Relaxed point defects in CsY2CuTeSe3 (Cmcm)

Each is one defect in a periodic cell, named by the atoms that it adds and removes. Nearby atoms may have rearranged, and its site needn't be the most stable one. Unless it was free, the lattice is the bulk crystal's, which may come from another functional.

One Te vacancy (Cs10Cu10Se30Te9Y20), relaxed in r2SCAN+rVV10:
79
Lattice="-10.5495 -7.4176 0 10.5495 -7.4176 0 0 -14.8352 14.4743" pbc="T T T"
Te -6.377 -7.418 0
Te -2.109 -7.418 0
Te 2.109 -7.418 0
Te 6.377 -7.418 0
Y -4.224 -9.53 0.943
Y 4.224 -9.53 0.943
Y -8.41 -9.577 0.956
Y 8.41 -9.577 0.956
Y 0 -9.542 0.956
Se -6.322 -11.321 1.581
Se -2.111 -11.319 1.576
Se 2.111 -11.319 1.576
Se 6.322 -11.321 1.581
Se 0 -3.874 1.562
Cu 0 -17.339 3.611
Se -2.108 -16.079 3.61
Se 2.108 -16.079 3.61
Cs -4.219 -13.325 3.62
Cs 0 -13.33 3.588
Cs 4.219 -13.325 3.62
Cu -6.336 -9.934 3.619
Cu -2.113 -9.939 3.615
Cu 2.113 -9.939 3.615
Cu 6.336 -9.934 3.619
Se -4.222 -8.67 3.617
Se 0 -8.672 3.622
Se 4.222 -8.67 3.617
Cs -2.105 -5.91 3.619
Cs 2.105 -5.91 3.619
Se 0 -18.731 5.652
Se -6.333 -11.316 5.657
Se -2.106 -11.319 5.659
Se 2.106 -11.319 5.659
Se 6.333 -11.316 5.657
Y -2.108 -16.959 6.285
Y 2.108 -16.959 6.285
Y -4.219 -9.548 6.286
Y 0 -9.548 6.292
Y 4.219 -9.548 6.286
Te -8.437 -14.835 7.237
Te -4.222 -14.835 7.237
Te 0 -14.835 7.237
Te 4.222 -14.835 7.237
Te 8.437 -14.835 7.237
Y -4.219 -20.122 8.188
Y 0 -20.123 8.182
Y 4.219 -20.122 8.188
Y -2.108 -12.711 8.19
Y 2.108 -12.711 8.19
Se -6.333 -18.354 8.817
Se -2.106 -18.351 8.815
Se 2.106 -18.351 8.815
Se 6.333 -18.354 8.817
Se 0 -10.94 8.822
Cs -2.105 -23.761 10.855
Cs 2.105 -23.761 10.855
Se -4.222 -21 10.857
Se 0 -20.999 10.852
Se 4.222 -21 10.857
Cu -6.336 -19.737 10.856
Cu -2.113 -19.732 10.859
Cu 2.113 -19.732 10.859
Cu 6.336 -19.737 10.856
Cs -4.219 -16.345 10.854
Cs 0 -16.341 10.886
Cs 4.219 -16.345 10.854
Se -2.108 -13.592 10.864
Se 2.108 -13.592 10.864
Cu 0 -12.331 10.863
Se 0 -25.796 12.912
Se -2.111 -18.352 12.898
Se 2.111 -18.352 12.898
Se -6.322 -18.35 12.893
Se 6.322 -18.35 12.893
Y -8.41 -20.094 13.518
Y -4.224 -20.14 13.531
Y 0 -20.128 13.518
Y 4.224 -20.14 13.531
Y 8.41 -20.094 13.518
